Relaxed structures: Cs5AuO2Se

One point defect at a time was put into Cs5AuO2Se: Se vacancy; Au-on-Se antisite; Se-on-Au antisite. The perfect cell has 36 atoms. Its lattice was held, and the atoms relaxed.

A neutral Se vacancy in Cs5AuO2Se (P4/mmm), 36-atom cell, relaxed in r2SCAN:
{"group": "I4/mmm", "cell": {"a": 11.797, "c": 19.403}, "sites": [["Au", "8f", 0.25, 0.25, 0.25], ["Cs", "8h", 0.2454, 0.2454, 0], ["Cs", "16n", 0, 0.2439, 0.3725], ["Cs", "16n", 0, 0.2696, 0.1393], ["O", "16m", 0.2496, 0.2496, 0.3534], ["Se", "2b", 0, 0, 0.5], ["Se", "4c", 0, 0.5, 0]]}

A neutral Se vacancy in Cs5AuO2Se (P4/mmm), 36-atom cell, relaxed in PBEsol:
{"group": "I4/mmm", "cell": {"a": 11.653, "c": 19.116}, "sites": [["Au", "8f", 0.25, 0.25, 0.25], ["Cs", "8h", 0.2386, 0.2386, 0.5], ["Cs", "16n", 0, 0.2429, 0.1237], ["Cs", "16n", 0, 0.2743, 0.3579], ["O", "16m", 0.2498, 0.2498, 0.1456], ["Se", "2a", 0, 0, 0], ["Se", "4c", 0, 0.5, 0]]}

A neutral Au-on-Se antisite in Cs5AuO2Se (P4/mmm), 36-atom cell, spin-polarized, relaxed in r2SCAN:
{"group": "I4/mmm", "cell": {"a": 11.797, "c": 19.403}, "sites": [["Au", "2a", 0, 0, 0], ["Au", "8f", 0.25, 0.25, 0.25], ["Cs", "8h", 0.2461, 0.2461, 0.5], ["Cs", "16n", 0, 0.2489, 0.3681], ["Cs", "16n", 0, 0.265, 0.1339], ["O", "16m", 0.2489, 0.2489, 0.1465], ["Se", "2b", 0, 0, 0.5], ["Se", "4c", 0, 0.5, 0]]}

A neutral Au-on-Se antisite in Cs5AuO2Se (P4/mmm), 36-atom cell, spin-polarized, relaxed in PBEsol:
{"group": "I4/mmm", "cell": {"a": 11.653, "c": 19.116}, "sites": [["Au", "2b", 0, 0, 0.5], ["Au", "8f", 0.25, 0.25, 0.25], ["Cs", "8h", 0.2449, 0.2449, 0], ["Cs", "16n", 0, 0.2492, 0.1314], ["Cs", "16n", 0, 0.2645, 0.3679], ["O", "16m", 0.249, 0.249, 0.3544], ["Se", "2a", 0, 0, 0], ["Se", "4c", 0, 0.5, 0]]}

A neutral Se-on-Au antisite in Cs5AuO2Se (P4/mmm), 36-atom cell, spin-polarized, relaxed in r2SCAN:
{"group": "I4/mmm", "cell": {"a": 11.797, "c": 19.403}, "sites": [["Au", "2b", 0, 0, 0.5], ["Au", "4c", 0, 0.5, 0], ["Cs", "4d", 0, 0.5, 0.25], ["Cs", "4e", 0, 0, 0.2518], ["Cs", "16n", 0, 0.2492, 0.1185], ["Cs", "16n", 0, 0.2505, 0.3793], ["O", "4e", 0, 0, 0.104], ["O", "4e", 0, 0, 0.397], ["O", "8g", 0, 0.5, 0.1032], ["Se", "2a", 0, 0, 0], ["Se", "8f", 0.25, 0.25, 0.25]]}

A neutral Se-on-Au antisite in Cs5AuO2Se (P4/mmm), 36-atom cell, spin-polarized, relaxed in PBEsol:
{"group": "I4/mmm", "cell": {"a": 11.653, "c": 19.116}, "sites": [["Au", "2b", 0, 0, 0.5], ["Au", "4c", 0, 0.5, 0], ["Cs", "4d", 0, 0.5, 0.25], ["Cs", "4e", 0, 0, 0.2511], ["Cs", "16n", 0, 0.2467, 0.1178], ["Cs", "16n", 0, 0.2511, 0.3773], ["O", "4e", 0, 0, 0.1071], ["O", "4e", 0, 0, 0.3966], ["O", "8g", 0, 0.5, 0.1038], ["Se", "2a", 0, 0, 0], ["Se", "8f", 0.25, 0.25, 0.25]]}
